Relaxed structures from a DFT study of an O vacancy in a stack of monoclinic HfO2(001) between TiN(111) electrodes

They can include metastable forms and reference structures, such as a clean host or a free molecule. Learned potentials proposed many of the starting structures, and made any amorphous part.

A periodic cell (Hf72N60O143Ti80, net moment 0.8 μB), relaxed in HSE06:
355
Lattice="15.3412 0 0 0 10.3626 0 -0.6477 1.15 25.4566" pbc="T T T"
Ti 6.42 5.383 0.046
Ti 4.818 7.984 0.043
Ti 14.065 7.982 0.015
Ti 0.263 0.225 0.128
Ti 6.429 0.178 0.118
Ti 1.712 2.72 0.134
Ti 4.854 2.702 0.108
Ti 7.948 2.767 0.124
Ti 14.082 2.777 0.055
Ti 9.388 5.336 0.143
Ti 0.219 5.413 0.116
Ti 7.86 7.965 0.111
Ti 9.394 0.103 0.17
Ti 1.725 7.941 0.158
N 11.017 1.022 1.146
N 1.813 6.191 1.149
N 4.835 6.195 1.15
N 11.005 6.197 1.123
N 12.514 8.831 1.14
N 1.839 1.012 1.167
N 4.827 1.017 1.187
N 7.915 1.023 1.248
N 14.06 1.051 1.17
N 0.248 3.62 1.187
N 3.318 3.591 1.151
N 6.39 3.637 1.159
N 9.486 3.602 1.188
N 12.53 3.657 1.157
N 7.914 6.212 1.197
N 14.016 6.24 1.176
N 0.212 8.804 1.183
N 3.302 8.783 1.185
N 6.387 8.772 1.203
N 9.456 8.757 1.197
Ti 3.298 1.841 2.35
Ti 12.543 1.881 2.287
Ti 1.826 4.489 2.314
Ti 4.821 4.457 2.302
Ti 11.023 4.479 2.325
Ti 14.038 4.485 2.33
Ti 3.318 7.04 2.316
Ti 9.444 7.079 2.33
Ti 12.505 7.054 2.267
Ti 1.797 9.657 2.332
Ti 4.847 9.65 2.324
Ti 11.011 9.662 2.344
Ti 14.037 9.667 2.328
Ti 0.264 1.879 2.406
Ti 6.428 1.896 2.39
Ti 9.427 1.915 2.353
Ti 7.89 4.497 2.384
Ti 6.403 7.033 2.365
Ti 0.228 7.081 2.397
Ti 7.923 9.659 2.416
N 9.471 0.163 3.61
N 12.513 0.178 3.568
N 1.784 2.737 3.605
N 4.843 2.741 3.584
N 7.927 2.763 3.622
N 11.006 2.766 3.583
N 14.04 2.765 3.575
N 0.247 5.332 3.577
N 3.31 5.329 3.583
N 6.377 5.339 3.589
N 9.461 5.342 3.603
N 12.514 5.362 3.562
N 1.778 7.915 3.601
N 4.844 7.911 3.584
N 7.926 7.922 3.612
N 10.998 7.936 3.58
N 14.034 7.946 3.569
N 0.241 10.51 3.589
N 3.307 10.509 3.596
N 6.377 10.523 3.604
Ti 4.867 0.967 4.819
Ti 7.93 1.066 4.839
Ti 10.989 1.055 4.841
Ti 14.032 1.059 4.831
Ti 3.296 3.581 4.825
Ti 6.362 3.618 4.834
Ti 12.538 3.595 4.833
Ti 0.272 3.662 4.793
Ti 1.753 6.137 4.833
Ti 4.855 6.143 4.8
Ti 10.989 6.233 4.839
Ti 14.038 6.239 4.821
Ti 7.94 6.257 4.845
Ti 0.273 8.842 4.803
Ti 3.291 8.761 4.83
Ti 6.361 8.798 4.832
Ti 12.547 8.774 4.826
Ti 1.748 0.956 4.853
Ti 9.438 3.605 4.858
Ti 9.442 8.783 4.869
N 0.251 1.847 6.015
N 3.319 1.853 6.022
N 6.379 1.861 6.002
N 9.496 1.897 5.992
N 12.46 1.938 6.029
N 1.802 4.437 6.007
N 4.807 4.49 5.975
N 7.894 4.468 6.033
N 10.998 4.499 6.011
N 14.069 4.476 5.979
N 0.252 7.027 6.012
N 3.322 7.036 6.016
N 6.374 7.039 5.997
N 9.504 7.077 5.996
N 12.464 7.114 6.024
N 1.804 9.617 6.013
N 7.897 9.647 6.035
N 4.801 9.667 5.976
N 10.998 9.68 6.008
N 14.069 9.653 5.981
Ti 4.921 7.977 7.049
Ti 1.746 2.742 7.106
Ti 14.061 2.704 7.075
Ti 4.916 2.801 7.052
Ti 0.254 5.205 7.127
Ti 3.331 5.302 7.134
Ti 6.37 5.263 7.1
Ti 9.432 5.398 7.091
Ti 12.625 5.382 7.054
Ti 1.747 7.917 7.106
Ti 14.057 7.882 7.073
Ti 0.25 10.384 7.131
Ti 6.368 10.445 7.096
Ti 3.331 10.482 7.138
Ti 9.432 10.584 7.093
Ti 12.623 10.564 7.054
Ti 7.933 2.662 7.16
Ti 10.993 2.849 7.233
Ti 7.931 7.841 7.155
Ti 10.991 8.028 7.225
O 13.946 1.072 8.406
O 3.328 3.401 8.368
O 6.262 3.538 8.437
O 13.947 6.256 8.407
O 3.329 8.583 8.366
O 6.266 8.721 8.433
O 7.921 0.88 8.534
O 0.415 3.531 8.538
O 7.913 6.066 8.531
O 0.415 8.711 8.54
O 11.198 8.064 9.249
O 11.201 2.884 9.258
Hf 4.24 1.752 9.62
Hf 4.24 6.934 9.619
Hf 9.538 1.861 9.661
Hf 9.536 7.042 9.653
Hf 15.014 2.054 9.844
Hf 2.182 4.509 9.792
Hf 15.016 7.232 9.845
Hf 2.175 9.69 9.792
Hf 7.299 4.511 9.912
Hf 12.239 4.463 9.866
Hf 12.24 9.638 9.851
Hf 7.299 9.693 9.914
O 5.608 0.484 10.307
O 5.611 5.669 10.309
O 10.695 5.6 10.448
O 10.671 10.741 10.417
O 0.599 5.579 10.452
O 0.588 10.759 10.452
O 13.787 3.397 10.813
O 13.795 8.589 10.803
O 8.757 3.335 10.925
O 8.749 8.508 10.921
O 3.55 3.297 10.958
O 3.545 8.479 10.956
O 3.176 0.699 11.172
O 8.309 0.758 11.22
O 13.523 0.835 11.184
O 3.182 5.881 11.175
O 8.312 5.939 11.22
O 13.537 6.004 11.185
O 1.002 3.193 11.371
O 0.994 8.378 11.381
O 6.325 3.54 11.57
O 6.322 8.721 11.575
O 11.492 3.655 11.834
O 11.495 8.821 11.845
Hf 4.747 4.765 12.12
Hf 14.937 4.762 12.119
Hf 4.743 9.948 12.12
Hf 14.921 9.95 12.116
Hf 9.859 4.813 12.215
Hf 9.861 9.979 12.213
Hf 2.434 2.189 12.54
Hf 2.435 7.374 12.538
Hf 12.678 7.389 12.547
Hf 7.579 2.224 12.557
Hf 12.689 2.215 12.551
Hf 7.575 7.405 12.559
O 5.968 0.995 12.938
O 11.042 1.084 12.945
O 5.974 6.17 12.945
O 0.888 0.882 12.995
O 0.896 6.067 12.998
O 11.063 6.271 12.998
O 4.025 3.308 13.51
O 14.271 3.261 13.481
O 4.02 8.489 13.511
O 14.208 8.46 13.501
O 9.143 3.307 13.557
O 9.136 8.483 13.56
O 3.598 0.67 13.774
O 8.7 0.667 13.814
O 13.847 5.788 13.803
O 3.599 5.853 13.781
O 8.72 5.855 13.821
O 13.822 10.975 13.801
O 1.616 3.022 14.263
O 6.757 3.005 14.329
O 1.603 8.213 14.255
O 6.75 8.185 14.33
O 11.959 2.891 14.467
Hf 0.007 1.733 14.759
Hf 5.141 1.772 14.755
Hf 10.262 1.77 14.788
Hf 0.017 6.919 14.762
Hf 5.139 6.951 14.762
Hf 10.283 6.968 14.802
Hf 2.898 4.367 15.17
Hf 8.025 4.375 15.202
Hf 13.148 4.353 15.211
Hf 8.018 9.55 15.199
Hf 13.101 9.468 15.157
Hf 2.896 9.551 15.172
O 11.475 5.511 15.548
O 11.44 10.61 15.485
O 1.29 5.584 15.588
O 6.385 5.569 15.578
O 6.382 10.743 15.572
O 1.288 10.756 15.582
O 14.71 3.249 16.137
O 4.459 3.256 16.131
O 4.458 8.436 16.134
O 14.693 8.423 16.131
O 9.586 3.261 16.166
O 9.587 8.439 16.169
O 4.024 5.898 16.424
O 9.131 5.906 16.438
O 14.264 5.899 16.436
O 4.021 11.079 16.41
O 9.135 11.089 16.41
O 14.266 11.093 16.431
O 2.112 3.608 16.976
O 7.209 3.596 16.987
O 2.106 8.783 16.98
O 7.22 8.778 17.003
O 12.364 8.813 17.022
O 12.396 3.683 17.09
Hf 0.483 4.808 17.41
Hf 5.576 4.79 17.398
Hf 10.697 4.8 17.407
Hf 0.467 9.991 17.4
Hf 5.573 9.968 17.394
Hf 10.687 9.965 17.379
Hf 3.334 2.202 17.812
Hf 8.456 2.206 17.818
Hf 13.603 2.207 17.826
Hf 3.333 7.386 17.825
Hf 8.464 7.382 17.838
Hf 13.591 7.388 17.835
O 11.893 1.079 18.104
O 11.89 6.277 18.145
O 1.694 1.031 18.19
O 6.83 0.982 18.228
O 1.703 6.206 18.211
O 6.832 6.166 18.239
O -0.19 3.332 18.773
O 4.894 3.316 18.767
O 10.009 3.309 18.773
O -0.197 8.512 18.785
O 4.895 8.497 18.771
O 10.014 8.502 18.788
O 9.57 5.843 19.043
O 4.463 11.041 19.045
O 9.553 11.012 19.002
O 4.467 5.86 19.074
O 14.696 5.863 19.065
O 14.693 11.034 19.068
O 2.544 2.959 19.629
O 7.636 2.975 19.605
O 2.541 8.135 19.648
O 7.653 8.141 19.649
O 12.857 2.861 19.716
O 12.836 8.077 19.721
Hf 11.159 1.729 19.985
Hf 6.03 1.758 20.031
Hf 6.045 6.927 20.049
Hf 11.153 6.927 20.025
Hf 0.896 1.786 20.065
Hf 0.885 6.975 20.075
Hf 3.732 4.381 20.44
Hf 8.913 4.356 20.447
Hf 3.737 9.57 20.43
Hf 8.904 9.579 20.438
Hf 14.027 4.377 20.454
Hf 14.026 9.567 20.483
O 12.359 5.513 20.73
O 12.349 10.668 20.741
O 2.118 5.578 20.838
O 2.125 10.746 20.813
O 7.292 5.577 20.967
O 7.267 10.75 20.961
O 10.549 3.291 21.326
O 0.209 3.238 21.422
O 5.293 3.222 21.387
O 5.323 8.412 21.385
O 10.479 8.465 21.392
O 0.188 8.406 21.472
O 9.963 11.068 21.557
O 4.927 5.833 21.74
O -0.259 5.867 21.735
O 9.969 5.881 21.658
O -0.258 11.05 21.718
O 4.903 11.046 21.681
O 8.102 3.461 22.17
O 2.93 3.649 22.232
O 13.256 3.808 22.346
O 8.039 8.69 22.281
O 2.99 8.866 22.267
O 13.257 9.036 22.45
Hf 6.443 4.578 22.631
Hf 6.375 9.83 22.643
Hf 1.293 4.771 22.722
Hf 11.542 4.776 22.707
Hf 11.461 9.94 22.714
Hf 1.324 9.945 22.76
Hf 14.037 2.035 22.898
Hf 14.058 7.26 22.943
Hf 4.021 2.141 22.978
Hf 9.685 2.304 22.963
Hf 4.112 7.33 22.956
Hf 9.465 7.461 22.959
O 12.104 1.469 23.154
O 12.133 6.636 23.209
O 2.491 6.276 23.35
O 2.256 1.252 23.355
O 5.644 3.132 24.095
O 5.707 8.329 24.108
O -0.152 3.063 24.235
O 7.297 5.606 24.202
O 4.471 10.84 24.326
O 7.216 10.773 24.259
O 10.098 10.952 24.262
O 8.701 2.963 24.555
Ti 11.919 1.303 25.285
Ti 11.917 6.497 25.306
Ti 2.649 1.198 25.385
Ti 10.387 3.9 25.432
Ti 2.638 6.426 25.351
Ti 10.335 9.121 25.422
